Relaxed structures from a DFT study of Ti on Rh's site at the coherent twin boundary on (111) in Rh (Fm-3m)

They can include metastable forms and reference structures, such as a clean host or a free molecule. Learned potentials proposed many of the starting structures, and made any amorphous part.

A guest at one site (Rh191Ti), relaxed in r2SCAN:
192
Lattice="8.0634 -4.6554 0 0 9.3109 0 0 0 35.1183" pbc="T T T"
Rh 2.688 0.001 -0.003
Rh 5.378 -0.001 0
Rh 1.345 2.327 -0.003
Rh 4.031 2.327 -0.003
Rh 2.688 4.658 0
Rh 8.061 4.654 0
Rh 5.376 -3.104 2.192
Rh 1.345 -0.774 2.19
Rh 4.031 -0.774 2.19
Rh 6.718 -0.775 2.192
Rh 0.002 1.552 2.19
Rh 2.688 1.552 2.2
Rh 5.374 1.552 2.19
Rh 1.345 3.878 2.19
Rh 4.031 3.878 2.19
Rh 6.721 3.88 2.192
Rh 0 6.207 2.192
Rh 2.688 6.206 2.192
Rh 6.723 -3.876 4.391
Rh 5.37 -1.551 4.391
Rh 8.049 -1.544 4.365
Rh 1.346 0.777 4.396
Rh 4.03 0.777 4.396
Rh 6.716 0.78 4.391
Rh 2.688 3.101 4.396
Rh 5.39 3.112 4.365
Rh 1.342 5.426 4.391
Rh 4.033 5.426 4.391
Rh 2.688 7.743 4.365
Rh 0.005 7.76 4.391
Rh 4.029 -2.326 6.578
Rh 6.722 -2.326 6.578
Rh 0.002 0.001 6.58
Rh 2.688 0.01 6.598
Rh 5.373 0.001 6.58
Rh 1.353 2.323 6.598
Rh 4.023 2.323 6.598
Rh 6.717 2.33 6.578
Rh 0 4.652 6.578
Rh 2.688 4.653 6.58
Rh 5.376 4.652 6.578
Rh 1.347 6.985 6.578
Rh 5.376 -3.104 8.777
Rh 1.345 -0.766 8.777
Rh 4.031 -0.766 8.777
Rh 6.719 -0.776 8.777
Rh 0.009 1.548 8.777
Rh 5.367 1.548 8.777
Ti 2.688 1.552 8.777
Rh 1.352 3.874 8.777
Rh 4.024 3.874 8.777
Rh 6.72 3.88 8.777
Rh 0 6.207 8.777
Rh 2.688 6.207 8.777
Rh 4.029 -2.326 10.977
Rh 6.722 -2.326 10.977
Rh 0.002 0.001 10.975
Rh 2.688 0.01 10.956
Rh 5.373 0.001 10.975
Rh 1.353 2.323 10.956
Rh 4.023 2.323 10.956
Rh 6.717 2.33 10.977
Rh 0 4.652 10.977
Rh 2.688 4.653 10.975
Rh 5.376 4.652 10.977
Rh 1.347 6.985 10.977
Rh 6.723 -3.876 13.164
Rh 5.37 -1.551 13.164
Rh 8.049 -1.544 13.189
Rh 1.346 0.777 13.158
Rh 4.03 0.777 13.158
Rh 6.716 0.78 13.164
Rh 2.688 3.101 13.158
Rh 5.39 3.112 13.189
Rh 1.342 5.426 13.164
Rh 4.033 5.426 13.164
Rh 2.688 7.743 13.189
Rh 0.005 7.76 13.164
Rh 5.376 -3.104 15.363
Rh 1.345 -0.774 15.365
Rh 4.031 -0.774 15.365
Rh 6.718 -0.775 15.362
Rh 0.002 1.552 15.365
Rh 2.688 1.552 15.355
Rh 5.374 1.552 15.365
Rh 1.345 3.878 15.365
Rh 4.031 3.878 15.365
Rh 6.721 3.88 15.362
Rh 0 6.207 15.363
Rh 2.688 6.206 15.362
Rh 4.032 -2.328 17.56
Rh 6.719 -2.328 17.56
Rh 2.688 0.001 17.558
Rh 5.378 -0.001 17.554
Rh 1.345 2.327 17.558
Rh 4.031 2.327 17.558
Rh 6.72 2.328 17.56
Rh 0 4.655 17.56
Rh 2.688 4.658 17.554
Rh 5.376 4.655 17.56
Rh 8.061 4.654 17.554
Rh 1.344 6.983 17.56
Rh 6.72 -3.88 19.752
Rh 2.688 -1.551 19.753
Rh 5.376 -1.552 19.752
Rh 1.345 0.777 19.754
Rh 4.031 0.777 19.754
Rh 6.719 0.776 19.752
Rh 0 3.103 19.753
Rh 2.688 3.102 19.754
Rh 5.375 3.103 19.753
Rh 1.344 5.431 19.752
Rh 4.032 5.431 19.752
Rh 0 7.759 19.752
Rh 5.376 -3.104 21.949
Rh 1.344 -0.776 21.949
Rh 4.032 -0.776 21.949
Rh 6.719 -0.776 21.948
Rh 0 1.552 21.949
Rh 5.376 1.552 21.949
Rh 1.344 3.88 21.949
Rh 4.032 3.88 21.949
Rh 6.72 3.88 21.948
Rh 0 6.207 21.949
Rh 2.688 6.207 21.948
Rh 2.688 1.552 21.952
Rh 4.032 -2.328 24.136
Rh 6.72 -2.328 24.136
Rh 0 0 24.137
Rh 2.688 0 24.137
Rh 5.376 0 24.137
Rh 1.344 2.328 24.137
Rh 4.032 2.328 24.137
Rh 6.72 2.328 24.136
Rh 0 4.655 24.136
Rh 2.688 4.656 24.137
Rh 5.376 4.655 24.136
Rh 1.344 6.983 24.136
Rh 6.719 -3.879 26.336
Rh 2.688 -1.552 26.336
Rh 5.376 -1.552 26.336
Rh 1.344 0.776 26.336
Rh 4.031 0.776 26.336
Rh 6.72 0.776 26.336
Rh 0 3.104 26.336
Rh 2.688 3.103 26.336
Rh 5.376 3.104 26.336
Rh 1.344 5.432 26.336
Rh 4.032 5.432 26.336
Rh 0 7.759 26.336
Rh 4.032 -2.328 28.537
Rh 6.72 -2.328 28.537
Rh 0 0 28.536
Rh 2.688 0 28.536
Rh 5.376 0 28.536
Rh 1.344 2.328 28.536
Rh 4.032 2.328 28.536
Rh 6.72 2.328 28.537
Rh 0 4.655 28.537
Rh 2.688 4.656 28.536
Rh 5.376 4.655 28.537
Rh 1.344 6.983 28.537
Rh 5.376 -3.104 30.723
Rh 1.344 -0.776 30.724
Rh 4.032 -0.776 30.724
Rh 6.719 -0.776 30.725
Rh 0 1.552 30.724
Rh 2.688 1.552 30.721
Rh 5.376 1.552 30.724
Rh 1.344 3.88 30.724
Rh 4.032 3.88 30.724
Rh 6.72 3.88 30.725
Rh 0 6.207 30.723
Rh 2.688 6.207 30.725
Rh 6.72 -3.88 32.921
Rh 2.688 -1.551 32.92
Rh 5.376 -1.552 32.921
Rh 1.345 0.777 32.919
Rh 4.031 0.777 32.919
Rh 6.719 0.776 32.921
Rh 0 3.103 32.92
Rh 2.688 3.102 32.919
Rh 5.375 3.103 32.92
Rh 1.344 5.431 32.921
Rh 4.032 5.431 32.921
Rh 0 7.759 32.921
Rh 4.032 -2.328 35.113
Rh 6.719 -2.328 35.113
Rh 6.72 2.328 35.113
Rh 0 4.655 35.113
Rh 5.376 4.655 35.113
Rh 1.344 6.983 35.113

A guest at one site (Rh191Ti), relaxed in r2SCAN:
192
Lattice="8.0634 -4.6554 0 0 9.3109 0 0 0 35.1183" pbc="T T T"
Rh 4.032 -2.328 -0.002
Rh 0 0 0.001
Rh 5.376 0 -0.003
Rh 4.032 2.328 -0.002
Rh 0 4.655 -0.002
Rh 2.688 4.655 -0.003
Rh 5.364 -3.097 2.172
Rh 1.341 -0.774 2.195
Rh 4.027 -0.772 2.195
Rh 6.718 -0.782 2.195
Rh 0 1.549 2.195
Rh 2.699 1.558 2.172
Rh 5.381 1.554 2.195
Rh 1.345 3.874 2.195
Rh 4.036 3.883 2.195
Rh 6.722 3.881 2.195
Rh 0 6.194 2.172
Rh 2.682 6.209 2.195
Rh 6.726 -3.883 4.397
Rh 2.685 -1.55 4.395
Rh 5.374 -1.553 4.391
Rh 1.337 0.772 4.397
Rh 4.031 0.778 4.391
Rh 6.722 0.775 4.391
Rh 0 3.1 4.395
Rh 2.689 3.102 4.391
Rh 5.378 3.105 4.395
Rh 1.342 5.431 4.391
Rh 4.032 5.433 4.391
Rh 0 7.767 4.397
Rh 4.032 -2.328 6.578
Rh 6.73 -2.347 6.578
Ti 0 0 6.615
Rh 2.666 0.001 6.578
Rh 5.376 0 6.579
Rh 1.333 2.308 6.578
Rh 4.032 2.328 6.578
Rh 6.731 2.347 6.578
Rh 0 4.656 6.578
Rh 2.688 4.655 6.579
Rh 5.398 4.656 6.578
Rh 1.332 7.002 6.578
Rh 5.377 -3.104 8.775
Rh 1.353 -0.781 8.771
Rh 4.032 -0.776 8.776
Rh 6.719 -0.775 8.776
Rh 0 1.562 8.771
Rh 2.687 1.551 8.775
Rh 5.375 1.551 8.776
Rh 1.344 3.88 8.776
Rh 4.031 3.879 8.776
Rh 6.711 3.874 8.771
Rh 0 6.209 8.775
Rh 2.688 6.207 8.776
Rh 4.029 -2.326 10.98
Rh 6.715 -2.329 10.981
Rh 0 0 10.967
Rh 2.689 0.005 10.981
Rh 5.376 0 10.979
Rh 1.349 2.326 10.981
Rh 4.034 2.329 10.98
Rh 6.723 2.324 10.981
Rh 0 4.653 10.98
Rh 2.688 4.655 10.979
Rh 5.375 4.66 10.981
Rh 1.34 6.98 10.981
Rh 6.721 -3.88 13.165
Rh 2.687 -1.551 13.167
Rh 5.374 -1.551 13.167
Rh 1.343 0.775 13.165
Rh 4.033 0.777 13.167
Rh 6.72 0.774 13.167
Rh 0 3.102 13.167
Rh 2.689 3.104 13.167
Rh 5.377 3.104 13.167
Rh 1.344 5.43 13.167
Rh 4.031 5.432 13.167
Rh 0 7.76 13.165
Rh 5.376 -3.104 15.362
Rh 1.344 -0.776 15.362
Rh 4.032 -0.776 15.362
Rh 6.72 -0.775 15.362
Rh 0 1.551 15.362
Rh 2.688 1.552 15.362
Rh 5.375 1.552 15.362
Rh 1.344 3.88 15.362
Rh 4.031 3.879 15.362
Rh 6.72 3.88 15.362
Rh 0 6.207 15.362
Rh 2.688 6.207 15.362
Rh 4.032 -2.328 17.557
Rh 6.72 -2.328 17.558
Rh 0 0 17.558
Rh 2.688 0 17.558
Rh 5.376 0 17.557
Rh 1.344 2.327 17.558
Rh 4.032 2.328 17.557
Rh 6.72 2.328 17.558
Rh 0 4.656 17.557
Rh 2.688 4.655 17.557
Rh 5.376 4.656 17.558
Rh 1.344 6.983 17.558
Rh 6.72 -3.88 19.753
Rh 2.688 -1.552 19.752
Rh 5.376 -1.552 19.752
Rh 1.344 0.776 19.753
Rh 4.032 0.776 19.752
Rh 6.719 0.776 19.752
Rh 0 3.104 19.752
Rh 2.688 3.104 19.752
Rh 5.376 3.104 19.752
Rh 1.344 5.431 19.752
Rh 4.032 5.431 19.752
Rh 0 7.759 19.753
Rh 5.376 -3.104 21.949
Rh 1.344 -0.776 21.949
Rh 4.032 -0.776 21.948
Rh 6.72 -0.776 21.948
Rh 0 1.552 21.949
Rh 2.688 1.552 21.949
Rh 5.376 1.552 21.948
Rh 1.344 3.88 21.948
Rh 4.032 3.879 21.948
Rh 6.72 3.88 21.949
Rh 0 6.207 21.949
Rh 2.688 6.207 21.948
Rh 4.032 -2.328 24.136
Rh 6.719 -2.328 24.136
Rh 0 0 24.136
Rh 2.688 0 24.136
Rh 5.376 0 24.136
Rh 1.344 2.328 24.136
Rh 4.032 2.328 24.136
Rh 6.72 2.328 24.136
Rh 0 4.655 24.136
Rh 2.688 4.655 24.136
Rh 5.376 4.655 24.136
Rh 1.344 6.983 24.136
Rh 6.72 -3.88 26.336
Rh 2.688 -1.552 26.336
Rh 5.376 -1.552 26.336
Rh 1.344 0.776 26.336
Rh 4.032 0.776 26.336
Rh 6.719 0.776 26.336
Rh 0 3.104 26.336
Rh 2.688 3.104 26.336
Rh 5.376 3.104 26.336
Rh 1.344 5.431 26.336
Rh 4.032 5.431 26.336
Rh 0 7.759 26.336
Rh 4.031 -2.327 28.537
Rh 6.719 -2.327 28.535
Rh 0 0 28.535
Rh 2.688 0 28.535
Rh 5.376 0 28.536
Rh 1.344 2.328 28.535
Rh 4.032 2.328 28.537
Rh 6.719 2.327 28.535
Rh 0 4.655 28.537
Rh 2.688 4.655 28.536
Rh 5.375 4.655 28.535
Rh 1.344 6.983 28.535
Rh 5.376 -3.104 30.723
Rh 1.343 -0.775 30.722
Rh 4.031 -0.776 30.724
Rh 6.72 -0.776 30.724
Rh 0 1.551 30.722
Rh 2.687 1.551 30.723
Rh 5.376 1.552 30.724
Rh 1.344 3.879 30.724
Rh 4.032 3.879 30.724
Rh 6.72 3.88 30.722
Rh 0 6.208 30.723
Rh 2.688 6.208 30.724
Rh 6.72 -3.88 32.92
Rh 2.689 -1.553 32.922
Rh 5.375 -1.552 32.918
Rh 1.344 0.776 32.92
Rh 4.032 0.776 32.918
Rh 6.72 0.775 32.918
Rh 0 3.105 32.922
Rh 2.688 3.104 32.918
Rh 5.374 3.103 32.922
Rh 1.344 5.431 32.918
Rh 4.031 5.432 32.918
Rh 0 7.759 32.92
Rh 6.72 -2.328 35.112
Rh 2.687 -0.001 35.112
Rh 1.343 2.328 35.112
Rh 6.719 2.328 35.112
Rh 5.376 4.655 35.112
Rh 1.344 6.984 35.112

A guest at one site (Rh191Ti), relaxed in r2SCAN:
192
Lattice="8.0634 -4.6554 0 0 9.3109 0 0 0 35.1183" pbc="T T T"
Rh 0.002 0.001 -0.002
Rh 2.686 0.001 -0.002
Rh 5.371 0.004 -0.001
Rh 8.062 -0.006 -0.001
Rh 1.344 2.325 -0.002
Rh 6.725 2.329 -0.001
Rh 2.689 4.65 -0.001
Rh 5.38 4.659 -0.001
Rh 4.026 6.985 -0.001
Rh 5.376 -3.101 2.194
Rh 1.344 -0.769 2.199
Rh 4.029 -0.774 2.198
Rh 6.717 -0.778 2.194
Rh 0.006 1.549 2.199
Rh 2.682 1.549 2.199
Rh 5.375 1.555 2.194
Rh 1.344 3.876 2.198
Rh 4.034 3.878 2.194
Rh 6.722 3.881 2.198
Rh 0.003 6.206 2.194
Rh 2.685 6.206 2.194
Rh 6.739 -3.879 4.39
Rh 5.375 -1.552 4.39
Rh 2.678 -1.535 4.39
Ti 1.344 0.776 4.386
Rh 4.012 0.776 4.39
Rh 6.72 0.776 4.389
Rh 0.009 3.087 4.39
Rh 2.679 3.087 4.39
Rh 5.376 3.104 4.39
Rh 1.344 5.431 4.39
Rh 4.032 5.431 4.389
Rh 0.01 7.776 4.39
Rh 4.033 -2.325 6.576
Rh 6.722 -2.329 6.572
Rh 0.01 0.006 6.57
Rh 2.677 0.006 6.57
Rh 5.374 -0.003 6.576
Rh 1.344 2.316 6.57
Rh 4.029 2.326 6.572
Rh 6.718 2.33 6.576
Rh 0.003 4.656 6.576
Rh 2.685 4.656 6.576
Rh 5.377 4.653 6.576
Rh 1.344 6.986 6.572
Rh 1.344 -0.776 8.777
Rh 4.041 -0.781 8.801
Rh 6.723 -0.777 8.776
Rh 5.373 1.549 8.776
Rh 0 1.552 8.777
Rh 2.688 1.552 8.777
Rh 8.062 1.555 8.776
Rh 1.344 3.89 8.801
Rh 4.028 3.879 8.776
Rh 6.71 3.874 8.801
Rh 2.689 6.211 8.776
Rh 5.378 6.204 8.776
Rh 4.034 -2.329 10.982
Rh 6.72 -2.328 10.98
Rh 0 0 10.977
Rh 2.688 0 10.977
Rh 5.377 -0.001 10.982
Rh 1.344 2.328 10.977
Rh 4.031 2.328 10.98
Rh 6.718 2.327 10.982
Rh 0 4.657 10.982
Rh 2.688 4.657 10.982
Rh 5.374 4.654 10.982
Rh 1.344 6.984 10.98
Rh 6.72 -3.879 13.167
Rh 2.687 -1.551 13.167
Rh 5.375 -1.551 13.168
Rh 1.344 0.776 13.165
Rh 4.031 0.776 13.167
Rh 6.72 0.776 13.164
Rh 0 3.103 13.167
Rh 2.688 3.103 13.167
Rh 5.376 3.104 13.168
Rh 1.344 5.431 13.168
Rh 4.032 5.431 13.164
Rh 0.001 7.759 13.167
Rh 5.376 -3.104 15.363
Rh 1.344 -0.776 15.363
Rh 4.032 -0.776 15.363
Rh 6.72 -0.776 15.363
Rh 0 1.552 15.363
Rh 2.688 1.552 15.363
Rh 5.375 1.552 15.363
Rh 1.344 3.88 15.363
Rh 4.031 3.879 15.363
Rh 6.719 3.879 15.363
Rh 0 6.208 15.363
Rh 2.688 6.208 15.363
Rh 4.032 -2.328 17.558
Rh 6.72 -2.328 17.559
Rh 0 0 17.558
Rh 2.688 0 17.558
Rh 5.376 0 17.558
Rh 1.344 2.328 17.558
Rh 4.031 2.328 17.559
Rh 6.719 2.328 17.558
Rh 0 4.656 17.558
Rh 2.688 4.656 17.558
Rh 5.375 4.655 17.558
Rh 1.344 6.983 17.559
Rh 6.72 -3.879 19.753
Rh 2.688 -1.552 19.753
Rh 5.376 -1.552 19.753
Rh 1.344 0.776 19.754
Rh 4.032 0.776 19.753
Rh 6.72 0.776 19.753
Rh 0 3.104 19.753
Rh 2.688 3.104 19.753
Rh 5.376 3.104 19.753
Rh 1.344 5.431 19.753
Rh 4.032 5.431 19.753
Rh 0 7.759 19.753
Rh 5.376 -3.104 21.949
Rh 1.344 -0.776 21.949
Rh 4.032 -0.776 21.949
Rh 6.72 -0.776 21.949
Rh 0 1.552 21.949
Rh 2.688 1.552 21.949
Rh 5.376 1.552 21.949
Rh 1.344 3.88 21.949
Rh 4.032 3.879 21.949
Rh 6.719 3.879 21.949
Rh 0 6.207 21.949
Rh 2.688 6.207 21.949
Rh 4.032 -2.328 24.136
Rh 6.719 -2.328 24.135
Rh 0 0 24.135
Rh 2.688 0 24.135
Rh 5.376 0 24.136
Rh 1.344 2.328 24.135
Rh 4.032 2.328 24.135
Rh 6.719 2.328 24.136
Rh 0 4.656 24.136
Rh 2.688 4.656 24.136
Rh 5.375 4.655 24.136
Rh 1.344 6.983 24.135
Rh 6.72 -3.879 26.335
Rh 2.688 -1.552 26.335
Rh 5.375 -1.552 26.337
Rh 1.344 0.776 26.333
Rh 4.032 0.776 26.335
Rh 6.72 0.776 26.335
Rh 0 3.103 26.335
Rh 2.688 3.103 26.335
Rh 5.376 3.104 26.337
Rh 1.344 5.431 26.337
Rh 4.032 5.431 26.335
Rh 0 7.759 26.335
Rh 4.032 -2.327 28.536
Rh 6.72 -2.328 28.535
Rh 0.001 0 28.534
Rh 2.687 0 28.534
Rh 5.375 0 28.536
Rh 1.344 2.327 28.534
Rh 4.031 2.327 28.535
Rh 6.719 2.328 28.536
Rh 0 4.655 28.536
Rh 2.688 4.655 28.536
Rh 5.376 4.655 28.536
Rh 1.344 6.984 28.535
Rh 5.375 -3.103 30.721
Rh 1.344 -0.775 30.722
Rh 4.033 -0.777 30.725
Rh 6.719 -0.776 30.721
Rh 0 1.552 30.722
Rh 2.687 1.552 30.722
Rh 5.376 1.552 30.721
Rh 1.344 3.881 30.725
Rh 4.032 3.88 30.721
Rh 6.718 3.879 30.725
Rh 0 6.207 30.721
Rh 2.688 6.207 30.721
Rh 6.72 -3.88 32.915
Rh 2.688 -1.551 32.915
Rh 5.375 -1.551 32.919
Rh 1.344 0.776 32.923
Rh 4.031 0.776 32.915
Rh 6.72 0.776 32.919
Rh 0 3.103 32.915
Rh 2.687 3.103 32.915
Rh 5.376 3.104 32.919
Rh 1.344 5.43 32.919
Rh 4.032 5.431 32.919
Rh 0 7.76 32.915
Rh 6.708 -2.321 35.093
Rh 4.044 2.335 35.093
Rh 1.344 6.969 35.093

A guest at one site (Rh191Ti), relaxed in r2SCAN:
192
Lattice="8.0634 -4.6554 0 0 9.3109 0 0 0 35.1183" pbc="T T T"
Rh 6.72 -2.325 -0.002
Rh 0.003 0.002 0.002
Rh 2.688 0.007 0.004
Rh 5.373 0.002 0.002
Rh 8.061 -0.002 -0.002
Rh 1.35 2.324 0.004
Rh 4.026 2.324 0.004
Rh 6.719 2.33 -0.002
Rh 2.688 4.652 0.002
Rh 5.378 4.654 -0.002
Rh 1.346 6.982 -0.002
Rh 4.029 6.982 -0.002
Rh 5.376 -3.104 2.193
Rh 1.354 -0.759 2.193
Rh 4.022 -0.759 2.193
Rh 6.719 -0.776 2.193
Rh 0.02 1.552 2.193
Ti 2.688 1.552 2.19
Rh 5.356 1.552 2.193
Rh 1.354 3.862 2.193
Rh 4.022 3.862 2.193
Rh 6.72 3.88 2.193
Rh 0 6.207 2.193
Rh 2.688 6.207 2.193
Rh 2.688 -1.549 4.385
Rh 5.377 -1.55 4.389
Rh 1.349 0.779 4.383
Rh 4.026 0.779 4.383
Rh 6.719 0.774 4.389
Rh 0.003 3.102 4.385
Rh 2.688 3.097 4.383
Rh 5.373 3.102 4.385
Rh 8.062 3.105 4.389
Rh 1.346 5.432 4.389
Rh 4.029 5.432 4.389
Rh 6.72 5.429 4.389
Rh 4.033 -2.322 6.576
Rh 6.724 -2.332 6.576
Rh 2.688 0.003 6.576
Rh 5.388 -0.007 6.599
Rh 1.347 2.326 6.576
Rh 4.029 2.326 6.576
Rh 6.715 2.324 6.576
Rh 8.051 4.648 6.599
Rh 0.006 4.653 6.576
Rh 2.688 4.67 6.599
Rh 5.37 4.653 6.576
Rh 1.343 6.989 6.576
Rh 5.376 -3.104 8.779
Rh 1.344 -0.776 8.783
Rh 4.031 -0.776 8.783
Rh 6.717 -0.775 8.779
Rh 0 1.552 8.783
Rh 2.688 1.552 8.775
Rh 5.376 1.552 8.783
Rh 1.343 3.879 8.783
Rh 4.032 3.879 8.783
Rh 6.722 3.881 8.779
Rh 0 6.207 8.779
Rh 2.688 6.205 8.779
Rh 6.719 -2.326 10.979
Rh 0 0 10.981
Rh 2.688 0.001 10.98
Rh 5.375 0 10.981
Rh 8.062 -0.001 10.979
Rh 1.344 2.327 10.98
Rh 4.031 2.327 10.98
Rh 6.72 2.329 10.979
Rh 2.688 4.655 10.981
Rh 5.377 4.655 10.979
Rh 1.345 6.982 10.979
Rh 4.031 6.982 10.979
Rh 6.719 -3.88 13.167
Rh 2.688 -1.552 13.166
Rh 5.376 -1.552 13.167
Rh 1.344 0.776 13.167
Rh 4.032 0.776 13.167
Rh 6.72 0.776 13.167
Rh 0 3.104 13.166
Rh 2.688 3.104 13.167
Rh 5.376 3.104 13.166
Rh 1.344 5.432 13.167
Rh 4.032 5.432 13.167
Rh 0 7.759 13.167
Rh 5.376 -3.104 15.363
Rh 1.344 -0.776 15.363
Rh 4.032 -0.776 15.363
Rh 6.72 -0.776 15.362
Rh 0 1.552 15.363
Rh 2.688 1.552 15.363
Rh 5.376 1.552 15.363
Rh 1.344 3.879 15.363
Rh 4.032 3.879 15.363
Rh 6.72 3.88 15.362
Rh 0 6.207 15.363
Rh 2.688 6.207 15.362
Rh 4.031 -2.328 17.558
Rh 6.72 -2.328 17.558
Rh 0 0 17.558
Rh 2.688 0 17.558
Rh 5.376 0 17.558
Rh 1.344 2.328 17.558
Rh 4.032 2.328 17.558
Rh 6.719 2.328 17.558
Rh 0 4.655 17.558
Rh 2.688 4.656 17.558
Rh 5.376 4.655 17.558
Rh 1.344 6.983 17.558
Rh 6.72 -3.88 19.753
Rh 2.688 -1.552 19.753
Rh 5.376 -1.552 19.753
Rh 1.344 0.776 19.752
Rh 4.032 0.776 19.752
Rh 6.719 0.776 19.753
Rh 0 3.104 19.753
Rh 2.688 3.104 19.752
Rh 5.376 3.104 19.753
Rh 1.344 5.431 19.753
Rh 4.032 5.431 19.753
Rh 0 7.759 19.753
Rh 5.376 -3.104 21.949
Rh 1.344 -0.776 21.948
Rh 4.032 -0.776 21.948
Rh 6.719 -0.776 21.948
Rh 0 1.552 21.948
Rh 2.688 1.552 21.948
Rh 5.376 1.552 21.948
Rh 1.344 3.879 21.948
Rh 4.032 3.879 21.948
Rh 6.72 3.88 21.948
Rh 0 6.207 21.949
Rh 2.688 6.207 21.948
Rh 4.032 -2.328 24.136
Rh 6.72 -2.328 24.136
Rh 0 0 24.135
Rh 2.688 0 24.134
Rh 5.376 0 24.135
Rh 1.344 2.328 24.134
Rh 4.032 2.328 24.134
Rh 6.719 2.328 24.136
Rh 0 4.655 24.136
Rh 2.688 4.656 24.135
Rh 5.376 4.655 24.136
Rh 1.344 6.983 24.136
Rh 6.72 -3.879 26.336
Rh 2.688 -1.551 26.335
Rh 5.375 -1.552 26.336
Rh 1.345 0.776 26.334
Rh 4.031 0.776 26.334
Rh 6.719 0.776 26.336
Rh 0.001 3.103 26.335
Rh 2.688 3.103 26.334
Rh 5.375 3.103 26.335
Rh 1.344 5.431 26.336
Rh 4.032 5.431 26.336
Rh 0 7.759 26.336
Rh 4.032 -2.328 28.533
Rh 6.719 -2.327 28.533
Rh 2.688 0.001 28.535
Rh 5.378 -0.001 28.537
Rh 1.345 2.327 28.535
Rh 4.031 2.327 28.535
Rh 6.72 2.328 28.533
Rh 0 4.655 28.533
Rh 2.688 4.658 28.537
Rh 5.376 4.655 28.533
Rh 8.061 4.654 28.537
Rh 1.344 6.983 28.533
Rh 5.376 -3.104 30.722
Rh 1.344 -0.775 30.719
Rh 4.032 -0.775 30.719
Rh 6.719 -0.776 30.723
Rh 0 1.552 30.719
Rh 2.688 1.552 30.727
Rh 5.375 1.552 30.719
Rh 1.344 3.879 30.719
Rh 4.031 3.879 30.719
Rh 6.72 3.88 30.723
Rh 0 6.207 30.722
Rh 2.688 6.207 30.723
Rh 6.724 -3.876 32.921
Rh 5.37 -1.55 32.921
Rh 8.051 -1.545 32.898
Rh 1.346 0.777 32.921
Rh 4.03 0.777 32.921
Rh 6.715 0.78 32.921
Rh 2.688 3.101 32.921
Rh 5.388 3.111 32.898
Rh 1.343 5.426 32.921
Rh 4.033 5.426 32.921
Rh 2.688 7.745 32.898
Rh 0.006 7.761 32.921
